Relaxed point defects in Cu2HgSnSe4 (I-42m)

Each is one defect in a periodic cell, named by the atoms that it adds and removes. Nearby atoms may have rearranged, and its site needn't be the most stable one. Unless it was free, the lattice is the bulk crystal's, which may come from another functional.

Cu in place of one Se atom (Cu13Hg6Se23Sn6, charge -3), relaxed in r2SCAN:
48
Lattice="2.932 -8.796 -5.741 2.932 8.796 -5.741 8.796 -2.932 5.741" pbc="T T T"
Se 7.236 -1.116 -9.52
Cu 5.806 -2.824 -8.48
Cu 6.7 0.906 -8.196
Se 7.349 -4.375 -7.418
Se 10.378 -1.471 -7.402
Se 4.471 4.522 -7.32
Se 4.3 -1.533 -7.107
Sn 5.929 -5.807 -5.763
Sn 5.914 0.175 -5.819
Hg 8.757 -2.782 -5.724
Hg 3.072 2.944 -5.693
Sn 11.666 -0.047 -5.454
Sn 5.882 5.817 -5.365
Se 7.557 4.06 -4.364
Se 10.039 1.67 -4.306
Se 7.469 -7.202 -4.203
Se 4.565 -4.324 -4.114
Se 10.338 -4.33 -4.088
Se 7.263 -1.358 -4.071
Se 4.416 1.408 -3.996
Se 13.472 -1.579 -3.808
Cu 2.929 -5.556 -2.998
Cu 8.702 5.695 -3.017
Cu 6.149 -8.662 -2.856
Cu 8.841 0.103 -2.939
Cu 11.622 2.831 -2.903
Cu 5.947 2.984 -2.924
Cu 8.866 -5.772 -2.802
Cu 2.966 -0.087 -2.784
Cu 5.979 -2.904 -2.743
Cu 11.763 -2.944 -2.675
Se 10.119 -7.462 -1.565
Se 10.253 -1.391 -1.613
Se 1.555 1.545 -1.642
Se 7.4 1.538 -1.568
Se 10.212 4.347 -1.591
Se 7.425 -4.357 -1.507
Se 4.322 -1.623 -1.53
Hg 5.537 -6.581 -1.144
Hg 5.898 -0.092 -0.098
Sn 8.84 -2.89 0
Hg 11.512 -5.948 0.058
Sn 8.793 2.969 0.079
Se 10.154 -4.333 1.72
Se 7.375 -1.531 1.656
Se 10.249 1.555 1.669
Cu 8.776 0.027 2.896
Hg 8.827 -2.916 5.657

Cu in place of one Se atom (Cu13Hg6Se23Sn6, charge -2, atomic moments summing to 0.8 μB), relaxed in r2SCAN:
48
Lattice="2.932 -8.796 -5.741 2.932 8.796 -5.741 8.796 -2.932 5.741" pbc="T T T"
Se 7.26 -1.183 -9.518
Cu 5.809 -2.852 -8.459
Cu 6.734 0.916 -8.219
Se 7.341 -4.402 -7.387
Se 10.376 -1.475 -7.366
Se 4.457 4.519 -7.302
Se 4.285 -1.553 -7.129
Sn 5.909 0.122 -5.87
Sn 5.914 -5.828 -5.748
Hg 8.756 -2.817 -5.699
Hg 3.021 2.936 -5.677
Sn 11.726 -0.054 -5.507
Sn 5.895 5.897 -5.477
Se 10.124 1.597 -4.29
Se 7.483 4.187 -4.345
Se 7.451 -7.206 -4.182
Se 4.558 -4.348 -4.097
Se 10.335 -4.346 -4.075
Se 7.254 -1.348 -4.088
Se 4.458 1.405 -4.057
Se 13.426 -1.569 -3.808
Cu 2.907 -5.564 -2.984
Cu 8.731 5.728 -2.994
Cu 6.162 -8.687 -2.852
Cu 8.838 0.092 -2.939
Cu 11.639 2.842 -2.884
Cu 5.93 3 -2.936
Cu 8.861 -5.766 -2.789
Cu 5.99 -2.896 -2.751
Cu 2.96 -0.033 -2.823
Cu 11.748 -2.943 -2.668
Se 10.143 -7.446 -1.572
Se 4.35 -1.556 -1.587
Se 10.228 -1.409 -1.602
Se 1.545 1.543 -1.634
Se 7.397 1.557 -1.597
Se 10.217 4.351 -1.585
Se 7.394 -4.369 -1.51
Hg 5.526 -6.603 -1.058
Hg 5.925 -0.057 -0.088
Hg 0.044 -0.007 -0.057
Sn 8.816 -2.902 0.007
Hg 11.523 -5.946 0.088
Sn 8.79 2.967 0.071
Se 10.151 -4.331 1.716
Se 7.374 -1.515 1.655
Se 10.247 1.556 1.671
Cu 8.785 0.031 2.888

Cu in place of one Sn atom (Cu13Hg6Se24Sn5, charge -3), loosely relaxed in r2SCAN:
48
Lattice="2.932 -8.796 -5.741 2.932 8.796 -5.741 8.796 -2.932 5.741" pbc="T T T"
Hg 5.865 0.016 -11.453
Cu 5.903 2.893 -8.558
Cu 5.826 -2.892 -8.538
Cu 8.739 0.024 -8.536
Se 7.303 -4.448 -7.368
Se 10.29 -1.443 -7.358
Se 4.44 4.424 -7.352
Se 4.587 -1.274 -7.301
Se 7.161 1.306 -7.303
Hg 3.111 -2.8 -5.874
Hg 8.676 2.803 -5.878
Cu 5.863 0.03 -5.75
Sn 11.711 0.003 -5.752
Sn 5.856 -5.832 -5.743
Sn 5.865 5.86 -5.737
Hg 8.63 -2.813 -5.598
Hg 3.05 2.775 -5.615
Se 7.138 -1.302 -4.186
Se 4.553 1.295 -4.172
Se 7.267 -7.293 -4.117
Se 4.423 -4.439 -4.113
Se 10.313 -4.404 -4.123
Se 13.137 -1.401 -4.1
Se 10.287 1.416 -4.123
Se 7.289 4.419 -4.122
Se 4.448 7.277 -4.091
Cu 8.8 -5.856 -2.886
Cu 5.919 -2.913 -2.917
Cu 8.743 -0.063 -2.94
Cu 2.96 0.025 -2.931
Cu 5.811 2.887 -2.928
Cu 11.735 2.907 -2.872
Cu 8.786 5.847 -2.863
Cu 11.779 -2.959 -2.807
Se 4.352 -1.534 -1.654
Se 7.385 1.507 -1.676
Se 10.227 -7.356 -1.607
Se 7.369 -4.363 -1.611
Se 10.225 -1.499 -1.63
Se 1.514 1.503 -1.628
Se 10.224 4.334 -1.605
Sn 8.82 -2.94 -0.015
Hg 5.85 0.028 -0.041
Sn 8.768 2.912 0.024
Se 10.223 -4.373 1.616
Se 7.369 -1.513 1.611
Se 10.246 1.518 1.619
Cu 8.796 0.014 2.867

Cu in place of one Sn atom (Cu13Hg6Se24Sn5, charge -2, atomic moments summing to 0.9 μB), relaxed in r2SCAN:
48
Lattice="2.932 -8.796 -5.741 2.932 8.796 -5.741 8.796 -2.932 5.741" pbc="T T T"
Hg 5.871 0.014 -11.458
Cu 8.75 0.038 -8.552
Cu 5.91 2.893 -8.566
Cu 5.819 -2.894 -8.542
Se 7.298 -4.442 -7.369
Se 10.283 -1.435 -7.358
Se 4.569 -1.282 -7.298
Se 7.167 1.304 -7.296
Se 4.442 4.409 -7.35
Hg 3.091 -2.805 -5.861
Hg 8.681 2.812 -5.875
Sn 5.857 -5.848 -5.746
Cu 5.863 0.025 -5.741
Sn 5.858 5.852 -5.728
Hg 8.639 -2.809 -5.615
Hg 3.055 2.775 -5.617
Se 7.132 -1.292 -4.169
Se 4.565 1.28 -4.151
Se 7.28 -7.289 -4.123
Se 4.424 -4.443 -4.124
Se 10.306 -4.404 -4.133
Se 13.141 -1.403 -4.104
Se 10.289 1.42 -4.13
Se 7.291 4.418 -4.124
Se 4.446 7.281 -4.09
Cu 8.805 -5.847 -2.886
Cu 5.908 -2.911 -2.919
Cu 8.753 -0.061 -2.935
Cu 2.959 0.021 -2.915
Cu 5.813 2.893 -2.916
Cu 11.737 2.9 -2.866
Cu 8.779 5.854 -2.865
Cu 11.769 -2.961 -2.823
Se 7.389 1.51 -1.659
Se 10.224 -7.352 -1.61
Se 7.364 -4.359 -1.622
Se 4.344 -1.543 -1.638
Se 10.23 -1.503 -1.629
Se 1.509 1.504 -1.64
Se 10.227 4.342 -1.615
Sn 8.784 -8.792 -0.011
Sn 8.809 -2.943 -0.013
Hg 5.854 0.017 -0.038
Sn 8.785 2.921 0.015
Se 10.22 -4.377 1.614
Se 7.371 -1.511 1.614
Se 10.252 1.513 1.616
Cu 8.792 0.024 2.866

Hg in place of one Se atom (Cu12Hg7Se23Sn6, charge +2), relaxed in r2SCAN:
48
Lattice="2.932 -8.796 -5.741 2.932 8.796 -5.741 8.796 -2.932 5.741" pbc="T T T"
Cu 5.835 -2.902 -8.549
Hg 7.431 1.572 -7.675
Se 7.284 -4.435 -7.366
Se 4.402 4.402 -7.354
Se 10.257 -1.473 -7.337
Se 4.443 -1.447 -7.292
Sn 5.867 -5.897 -5.79
Sn 11.704 -0.015 -5.766
Hg 8.737 -2.96 -5.662
Sn 5.889 0.027 -5.718
Hg 2.901 2.897 -5.646
Se 7.337 -7.246 -4.129
Se 4.5 -4.444 -4.123
Se 10.338 -4.411 -4.097
Se 13.123 -1.469 -4.134
Se 7.263 -1.425 -4.067
Se 4.437 1.405 -4.069
Se 10.286 1.367 -4.082
Se 7.227 4.437 -4.102
Se 4.412 7.273 -4.129
Cu 6.121 -8.995 -3.181
Cu 2.717 -5.624 -3.195
Cu 8.852 -5.833 -2.864
Cu 2.907 -0.018 -2.854
Cu 11.702 2.904 -2.858
Cu 8.76 5.84 -2.861
Cu 11.765 -2.964 -2.769
Cu 5.875 -2.94 -2.825
Cu 8.776 -0.042 -2.823
Cu 5.834 2.922 -2.835
Se 1.489 1.501 -1.665
Se 10.208 -7.392 -1.631
Se 7.398 -4.352 -1.648
Se 4.357 -1.507 -1.633
Se 10.239 -1.513 -1.61
Se 7.372 1.514 -1.634
Se 10.196 4.333 -1.633
Hg 11.661 -5.887 0.036
Sn 2.913 -2.94 -0.041
Sn 8.811 -2.903 0.022
Hg 5.925 -0.024 -0.023
Sn 8.784 2.927 0.019
Hg 6.063 -5.671 0.2
Se 10.218 1.531 1.65
Se 10.189 -4.371 1.65
Se 7.354 -1.525 1.652
Cu 8.781 0.011 2.858
Hg 8.788 -2.936 5.694

Hg in place of one Se atom (Cu12Hg7Se23Sn6, charge -2), relaxed in r2SCAN:
48
Lattice="2.932 -8.796 -5.741 2.932 8.796 -5.741 8.796 -2.932 5.741" pbc="T T T"
Cu 5.898 -2.82 -8.522
Hg 7.287 1.46 -8.332
Se 10.317 -1.496 -7.403
Se 7.315 -4.375 -7.319
Se 4.579 -1.244 -7.279
Se 4.38 4.435 -7.327
Hg 8.398 2.494 -5.936
Sn 5.85 -5.816 -5.764
Hg 2.941 -8.712 -5.727
Sn 6.21 0.282 -5.663
Sn 5.878 5.784 -5.68
Hg 8.745 -2.807 -5.631
Hg 3.009 2.845 -5.564
Se 7.461 -7.182 -4.237
Se 4.459 -4.252 -4.245
Se 13.126 -1.334 -4.171
Se 10.368 -4.338 -4.077
Se 10.248 1.438 -4.077
Se 7.328 4.373 -4.095
Se 4.468 7.331 -4.14
Se 7.272 -1.475 -3.928
Se 4.461 1.374 -3.948
Cu 6.296 -8.982 -3.278
Cu 2.691 -5.426 -3.268
Cu 11.682 2.914 -2.873
Cu 8.843 -5.739 -2.823
Cu 11.811 -2.855 -2.801
Cu 2.91 -0.085 -2.837
Cu 8.84 -0.041 -2.818
Cu 5.861 2.97 -2.801
Cu 5.919 -3.058 -2.717
Se 10.222 -7.356 -1.652
Se 1.519 1.526 -1.654
Se 4.353 -1.59 -1.609
Se 7.435 1.543 -1.599
Se 10.248 4.37 -1.593
Se 7.331 -4.501 -1.454
Se 10.295 -1.473 -1.54
Hg 11.704 -5.643 -0.22
Hg 5.931 -0.079 -0.095
Sn 8.7 -8.721 -0.026
Sn 8.797 -2.965 -0.023
Sn 8.817 2.977 0.059
Se 10.197 -4.386 1.644
Se 7.407 -1.501 1.631
Se 10.28 1.594 1.681
Cu 5.903 -2.983 2.822
Cu 8.823 0.042 2.849

Hg in place of one Se atom (Cu12Hg7Se23Sn6, charge -4), loosely relaxed in r2SCAN:
48
Lattice="2.932 -8.796 -5.741 2.932 8.796 -5.741 8.796 -2.932 5.741" pbc="T T T"
Cu 5.88 -2.961 -8.448
Se 10.279 -1.624 -7.254
Se 4.576 -1.263 -7.342
Se 7.105 -4.596 -7.169
Se 4.326 4.468 -7.208
Hg 8.377 2.531 -5.986
Hg 3.02 -8.675 -5.777
Sn 6.217 0.313 -5.785
Hg 8.55 -3.043 -5.653
Sn 11.651 0.041 -5.749
Sn 5.889 5.843 -5.631
Hg 2.956 2.829 -5.537
Sn 5.54 -6.088 -5.371
Se 7.67 -7.409 -4.069
Se 10.352 -4.363 -4.055
Se 4.27 -3.968 -4.052
Se 13.156 -1.336 -4.127
Se 10.272 1.457 -4.095
Se 7.25 4.358 -4.052
Se 4.415 7.288 -4.064
Se 7.283 -1.415 -3.998
Se 4.457 1.319 -4.009
Cu 6.312 -9.133 -3.179
Cu 2.606 -5.368 -3.189
Cu 2.908 -0.138 -2.905
Cu 8.885 -0.056 -2.867
Cu 11.693 2.916 -2.852
Cu 8.784 5.79 -2.898
Cu 8.883 -5.8 -2.769
Cu 11.796 -2.858 -2.814
Cu 5.728 2.955 -2.777
Hg 4.497 -7.207 -2.747
Cu 5.954 -2.926 -2.688
Se 1.47 1.44 -1.827
Se 7.468 1.576 -1.69
Se 10.288 -7.406 -1.6
Se 10.244 4.374 -1.581
Se 7.36 -4.45 -1.513
Se 4.352 -1.515 -1.546
Se 10.267 -1.505 -1.53
Hg 11.789 -5.698 -0.254
Hg 5.976 0.041 -0.152
Sn 8.778 -2.992 0.019
Sn 8.797 2.979 0.05
Se 10.196 -4.454 1.583
Se 7.309 -1.553 1.574
Se 10.209 1.556 1.685
Cu 8.754 -0.038 2.784

Hg in place of one Se atom (Cu12Hg7Se23Sn6, charge +1, atomic moments summing to 0.8 μB), relaxed in r2SCAN:
48
Lattice="2.932 -8.796 -5.741 2.932 8.796 -5.741 8.796 -2.932 5.741" pbc="T T T"
Cu 5.832 -2.918 -8.554
Hg 7.557 1.684 -7.702
Se 7.285 -4.437 -7.361
Se 4.428 -1.452 -7.309
Se 10.255 -1.479 -7.331
Se 4.399 4.408 -7.334
Sn 5.858 -5.886 -5.785
Sn 11.698 -0.015 -5.758
Sn 5.931 0.085 -5.792
Sn 5.849 5.854 -5.752
Hg 8.698 -2.936 -5.631
Hg 2.933 2.875 -5.622
Se 7.357 -7.245 -4.155
Se 4.483 -4.418 -4.144
Se 10.324 -4.415 -4.106
Se 13.118 -1.459 -4.116
Se 7.234 -1.417 -4.064
Se 4.422 1.365 -4.06
Se 10.269 1.36 -4.08
Se 7.223 4.406 -4.093
Se 4.407 7.276 -4.11
Cu 6.139 -8.996 -3.185
Cu 2.715 -5.608 -3.183
Cu 11.692 2.888 -2.856
Cu 8.751 5.827 -2.862
Cu 8.856 -5.848 -2.847
Cu 11.748 -2.966 -2.784
Cu 5.87 -2.943 -2.816
Cu 8.767 -0.06 -2.819
Cu 2.901 -0.041 -2.838
Cu 5.807 2.895 -2.835
Se 1.483 1.497 -1.656
Se 10.211 -7.402 -1.623
Se 7.431 -4.328 -1.646
Se 4.348 -1.529 -1.624
Se 10.252 -1.503 -1.6
Se 7.377 1.513 -1.635
Se 10.2 4.331 -1.623
Hg 11.678 -5.844 -0.004
Sn 8.826 -2.899 0.023
Hg 5.922 -0.031 -0.04
Sn 8.778 2.924 0.022
Hg 6.044 -5.694 0.146
Se 7.347 -1.534 1.648
Se 10.213 1.524 1.646
Se 10.18 -4.383 1.654
Cu 8.777 0.001 2.853
Hg 8.786 -2.928 5.711

Hg in place of one Se atom (Cu12Hg7Se23Sn6, charge -1, atomic moments summing to 0.7 μB), relaxed in r2SCAN:
48
Lattice="2.932 -8.796 -5.741 2.932 8.796 -5.741 8.796 -2.932 5.741" pbc="T T T"
Cu 5.886 -2.851 -8.527
Hg 7.433 1.594 -8.254
Se 10.295 -1.466 -7.378
Se 7.319 -4.387 -7.332
Se 4.637 -1.212 -7.297
Se 4.381 4.412 -7.336
Sn 5.856 -5.823 -5.774
Hg 8.48 2.572 -5.778
Hg 2.936 -8.733 -5.745
Sn 5.86 5.81 -5.73
Hg 8.717 -2.842 -5.623
Sn 6.216 0.311 -5.629
Hg 2.977 2.829 -5.59
Se 4.452 -4.263 -4.252
Se 7.458 -7.196 -4.244
Se 13.108 -1.37 -4.164
Se 10.359 -4.355 -4.081
Se 10.291 1.387 -4.08
Se 7.283 4.418 -4.102
Se 4.457 7.302 -4.149
Se 4.433 1.381 -3.962
Se 7.266 -1.47 -3.934
Cu 6.268 -9 -3.295
Cu 2.685 -5.467 -3.283
Cu 11.697 2.911 -2.875
Cu 8.803 5.827 -2.882
Cu 8.84 -5.764 -2.824
Cu 11.795 -2.896 -2.783
Cu 2.894 -0.068 -2.827
Cu 8.831 -0.048 -2.815
Cu 5.854 2.952 -2.822
Cu 5.895 -3.033 -2.73
Se 10.254 -7.332 -1.65
Se 4.343 -1.566 -1.617
Se 1.504 1.528 -1.648
Se 7.434 1.546 -1.626
Se 10.236 4.357 -1.609
Se 7.318 -4.484 -1.484
Se 10.26 -1.515 -1.541
Hg 11.765 -5.606 -0.204
Sn 8.76 -8.732 -0.056
Hg 5.951 -0.064 -0.104
Sn 8.772 -2.974 0.003
Sn 8.81 2.965 0.052
Se 10.201 -4.387 1.636
Se 7.387 -1.508 1.638
Se 10.276 1.581 1.666
Cu 8.818 0.039 2.844

Hg in place of one Sn atom (Cu12Hg7Se24Sn5, charge -2), loosely relaxed in r2SCAN:
48
Lattice="2.932 -8.796 -5.741 2.932 8.796 -5.741 8.796 -2.932 5.741" pbc="T T T"
Hg 5.848 0.017 -11.435
Cu 5.827 -2.955 -8.635
Se 4.425 -1.419 -7.482
Se 7.298 1.444 -7.475
Se 7.283 -4.415 -7.363
Se 10.297 -1.444 -7.373
Se 4.435 4.427 -7.357
Hg 3.036 -2.828 -5.844
Hg 5.852 0.009 -5.75
Sn 11.701 0.005 -5.752
Hg 8.711 2.832 -5.82
Sn 5.857 -5.831 -5.743
Hg 8.662 -2.826 -5.67
Hg 3.049 2.803 -5.67
Sn 5.864 5.848 -5.733
Se 7.301 -7.288 -4.154
Se 10.27 -4.434 -4.162
Se 4.439 -4.393 -4.138
Se 13.117 -1.394 -4.1
Se 10.296 1.424 -4.108
Se 7.303 4.428 -4.116
Se 4.447 7.27 -4.103
Se 7.294 -1.423 -4.009
Se 4.434 1.43 -3.993
Cu 5.873 -8.797 -2.878
Cu 8.799 -5.873 -2.881
Cu 2.942 -5.83 -2.898
Cu 11.695 -2.944 -2.896
Cu 11.732 2.917 -2.861
Cu 5.857 2.96 -2.854
Cu 8.801 5.845 -2.86
Cu 5.898 -2.959 -2.835
Cu 2.907 0.002 -2.845
Cu 8.817 -0.019 -2.849
Se 7.397 1.525 -1.655
Se 10.213 -7.375 -1.615
Se 7.397 -4.388 -1.585
Se 4.35 -1.537 -1.632
Se 10.251 -1.513 -1.601
Se 1.478 1.514 -1.598
Se 10.23 4.339 -1.601
Hg 5.878 0.014 -0.051
Sn 8.826 -2.944 0.004
Sn 8.784 2.921 0.022
Se 10.231 -4.375 1.636
Se 7.371 -1.521 1.614
Se 10.218 1.469 1.583
Cu 8.78 0.003 2.871

Hg in place of one Sn atom (Cu12Hg7Se24Sn5, charge -1, atomic moments summing to 0.9 μB), loosely relaxed in r2SCAN:
48
Lattice="2.932 -8.796 -5.741 2.932 8.796 -5.741 8.796 -2.932 5.741" pbc="T T T"
Hg 5.854 0.017 -11.435
Cu 5.813 -2.951 -8.641
Se 4.414 -1.422 -7.474
Se 7.301 1.448 -7.471
Se 7.276 -4.405 -7.366
Se 10.285 -1.437 -7.378
Se 4.437 4.414 -7.356
Sn 5.856 -5.842 -5.751
Hg 3.022 -2.831 -5.829
Hg 5.86 0.012 -5.758
Sn 11.701 0.004 -5.757
Hg 8.712 2.835 -5.808
Hg 8.674 -2.825 -5.674
Hg 3.05 2.812 -5.66
Sn 5.862 5.841 -5.729
Se 7.31 -7.281 -4.16
Se 10.272 -4.435 -4.164
Se 4.446 -4.394 -4.144
Se 13.121 -1.394 -4.103
Se 10.296 1.42 -4.11
Se 7.299 4.424 -4.112
Se 4.447 7.273 -4.101
Se 7.29 -1.423 -4.009
Se 4.439 1.42 -3.991
Cu 5.879 -8.779 -2.895
Cu 8.802 -5.862 -2.881
Cu 2.952 -5.826 -2.908
Cu 11.691 -2.946 -2.904
Cu 11.735 2.908 -2.857
Cu 8.795 5.849 -2.858
Cu 5.904 -2.956 -2.836
Cu 2.912 0.001 -2.839
Cu 8.817 -0.027 -2.848
Cu 5.85 2.955 -2.845
Se 10.21 -7.37 -1.618
Se 7.39 -4.391 -1.586
Se 4.348 -1.543 -1.624
Se 10.257 -1.516 -1.596
Se 1.475 1.51 -1.609
Se 7.397 1.522 -1.644
Se 10.237 4.346 -1.608
Sn 8.818 -2.948 0.007
Hg 5.882 0.003 -0.044
Sn 8.795 2.929 0.011
Se 10.228 -4.378 1.637
Se 7.37 -1.521 1.618
Se 10.213 1.47 1.584
Cu 8.776 0.009 2.872

Sn in place of one Se atom (Cu12Hg6Se23Sn7, charge -2), loosely relaxed in r2SCAN:
48
Lattice="2.932 -8.796 -5.741 2.932 8.796 -5.741 8.796 -2.932 5.741" pbc="T T T"
Hg 5.884 0.009 -11.365
Cu 5.857 -2.89 -8.554
Sn 7.298 1.436 -7.791
Se 7.282 -4.454 -7.35
Se 10.343 -1.537 -7.42
Se 4.306 4.472 -7.42
Se 4.417 -1.429 -7.295
Sn 5.975 0.094 -5.772
Hg 8.484 2.782 -5.829
Sn 5.848 -5.85 -5.722
Hg 8.742 -2.862 -5.722
Sn 11.645 -0.053 -5.726
Hg 3.024 2.871 -5.685
Sn 5.807 5.763 -5.719
Se 7.392 -7.266 -4.178
Se 4.455 -4.328 -4.161
Se 10.33 -4.4 -4.116
Se 7.245 -1.457 -4.052
Se 13.178 -1.359 -4.073
Se 10.268 1.429 -4.129
Se 4.508 7.28 -4.072
Se 4.424 1.353 -4.025
Se 7.275 4.458 -4.027
Cu 6.081 -8.895 -2.974
Cu 2.828 -5.631 -2.971
Cu 8.818 -5.818 -2.855
Cu 8.811 -0.04 -2.906
Cu 5.855 2.906 -2.858
Cu 5.894 -2.966 -2.758
Cu 11.777 -2.925 -2.846
Cu 2.893 -0.055 -2.803
Se 7.439 1.523 -1.657
Se 10.166 -7.416 -1.629
Se 4.331 -1.567 -1.579
Se 10.263 -1.493 -1.618
Se 1.487 1.506 -1.596
Se 10.247 4.381 -1.551
Se 7.401 -4.387 -1.54
Hg 11.65 -5.846 -0.085
Hg 5.911 -0.012 -0.08
Sn 8.828 -2.932 -0.028
Sn 8.807 2.935 0.031
Se 10.202 -4.36 1.637
Se 7.415 -1.501 1.604
Se 10.251 1.521 1.645
Cu 8.692 -5.81 2.81
Cu 5.961 -2.96 2.817
Cu 8.804 0.015 2.88

Sn in place of one Se atom (Cu12Hg6Se23Sn7, charge -1, atomic moments summing to 0.7 μB), loosely relaxed in r2SCAN:
48
Lattice="2.932 -8.796 -5.741 2.932 8.796 -5.741 8.796 -2.932 5.741" pbc="T T T"
Hg 5.856 0.023 -11.428
Cu 5.848 -2.899 -8.549
Sn 7.312 1.447 -7.809
Se 7.289 -4.448 -7.365
Se 10.304 -1.493 -7.379
Se 4.421 -1.432 -7.292
Se 4.376 4.436 -7.345
Sn 5.954 0.083 -5.757
Hg 8.532 2.74 -5.829
Sn 5.851 -5.847 -5.746
Hg 8.721 -2.906 -5.686
Sn 11.631 0.01 -5.737
Sn 5.858 5.787 -5.701
Hg 2.975 2.845 -5.646
Se 7.41 -7.232 -4.193
Se 4.469 -4.324 -4.172
Se 10.33 -4.4 -4.103
Se 7.25 -1.441 -4.051
Se 13.118 -1.372 -4.127
Se 10.278 1.435 -4.086
Se 4.458 7.272 -4.113
Se 4.439 1.358 -4.024
Se 7.299 4.445 -4.044
Cu 6.112 -8.911 -3.099
Cu 2.801 -5.614 -3.081
Cu 8.807 -0.035 -2.881
Cu 5.867 2.914 -2.85
Cu 11.688 2.931 -2.87
Cu 8.824 -5.803 -2.826
Cu 5.907 -2.963 -2.771
Cu 11.774 -2.93 -2.827
Cu 2.901 -0.049 -2.817
Se 10.182 -7.413 -1.627
Se 4.334 -1.565 -1.595
Se 10.26 -1.496 -1.605
Se 1.492 1.506 -1.614
Se 7.419 1.516 -1.635
Se 10.236 4.351 -1.584
Se 7.399 -4.374 -1.532
Hg 11.634 -5.813 -0.071
Hg 5.922 -0.046 -0.076
Sn 8.823 -2.93 -0.007
Sn 8.795 2.936 0.035
Se 7.401 -1.505 1.623
Se 10.243 1.528 1.645
Se 10.195 -4.362 1.658
Cu 5.925 -2.945 2.866
Cu 8.807 0.013 2.872

Sn in place of one Cu atom (Cu11Hg6Se24Sn7, charge +3), loosely relaxed in r2SCAN:
48
Lattice="2.932 -8.796 -5.741 2.932 8.796 -5.741 8.796 -2.932 5.741" pbc="T T T"
Cu 5.872 -2.964 -8.594
Se 7.298 -4.44 -7.369
Se 4.465 -1.441 -7.398
Se 10.28 -1.43 -7.378
Se 7.392 1.365 -7.26
Se 4.321 4.512 -7.229
Sn 5.934 -5.944 -5.802
Hg 8.817 -2.958 -5.743
Sn 5.784 -0.069 -5.663
Se 4.516 -4.306 -4.241
Se 13.065 -1.557 -4.235
Se 7.307 -7.291 -4.114
Se 10.314 -4.438 -4.118
Se 7.31 -1.439 -4.112
Se 4.462 1.439 -4.064
Se 10.288 1.395 -4.078
Se 7.281 4.432 -4.055
Se 4.435 7.265 -4.081
Cu 5.898 -8.819 -2.932
Cu 8.814 -5.872 -2.897
Sn 2.916 -5.848 -2.895
Cu 2.932 0.011 -2.871
Cu 8.768 -0.011 -2.851
Cu 11.697 -2.981 -2.808
Cu 5.91 -2.897 -2.823
Cu 5.876 2.934 -2.81
Se 10.228 -7.401 -1.688
Se 7.403 -4.37 -1.657
Se 1.5 1.529 -1.676
Se 4.364 -1.491 -1.643
Se 10.194 -1.532 -1.641
Se 7.382 1.506 -1.629
Se 10.194 4.353 -1.638
Hg 0.175 -0.15 -0.154
Sn 8.718 -8.723 -0.067
Hg 11.519 -5.706 -0.142
Sn 8.758 -2.918 0.01
Hg 5.91 -0.002 -0.009
Sn 8.793 2.924 0.003
Hg 6.009 -5.691 0.127
Sn 3.035 -2.867 0.068
Hg 11.561 -0.185 0.142
Se 10.198 -4.329 1.649
Se 7.362 -1.507 1.64
Se 10.228 1.535 1.635
Cu 8.749 -5.84 2.838
Cu 8.807 0.007 2.812
Cu 5.851 -2.916 2.868

Sn in place of one Cu atom (Cu11Hg6Se24Sn7, charge +2, atomic moments summing to 0.8 μB), relaxed in r2SCAN:
48
Lattice="2.932 -8.796 -5.741 2.932 8.796 -5.741 8.796 -2.932 5.741" pbc="T T T"
Cu 5.871 -2.958 -8.594
Se 7.329 -4.443 -7.407
Se 4.471 -1.421 -7.402
Se 10.278 -1.44 -7.399
Se 7.474 1.273 -7.167
Se 4.236 4.604 -7.167
Sn 5.937 -5.9 -5.822
Hg 8.811 -2.944 -5.745
Sn 5.827 -0.095 -5.648
Se 4.593 -4.224 -4.331
Se 12.994 -1.609 -4.302
Se 7.284 -7.284 -4.129
Se 10.282 -4.463 -4.114
Se 7.332 -1.451 -4.072
Se 4.471 1.416 -4.072
Se 10.318 1.396 -4.068
Se 7.278 4.446 -4.073
Se 4.409 7.301 -4.082
Cu 5.901 -8.822 -2.935
Cu 8.797 -5.897 -2.884
Sn 2.93 -5.844 -2.878
Cu 2.939 -0.001 -2.862
Cu 11.678 -2.991 -2.82
Cu 5.918 -2.917 -2.799
Cu 8.792 -0.007 -2.847
Cu 5.894 2.912 -2.84
Se 10.214 -7.411 -1.669
Se 1.511 1.53 -1.677
Se 10.179 4.359 -1.652
Se 7.398 -4.393 -1.63
Se 4.359 -1.511 -1.633
Se 10.211 -1.529 -1.623
Se 7.39 1.501 -1.626
Sn 8.707 -8.754 -0.069
Hg 11.552 -5.724 -0.148
Hg 0.129 -0.109 -0.149
Sn 8.76 -2.917 0.007
Hg 5.887 0.007 -0.016
Sn 8.791 2.932 0.005
Hg 5.979 -5.741 0.132
Sn 2.984 -2.859 0.077
Hg 11.604 -0.146 0.137
Se 10.214 -4.321 1.63
Se 7.358 -1.499 1.632
Se 10.213 1.533 1.647
Cu 8.754 -5.804 2.816
Cu 8.798 0.003 2.831
Cu 5.854 -2.911 2.862
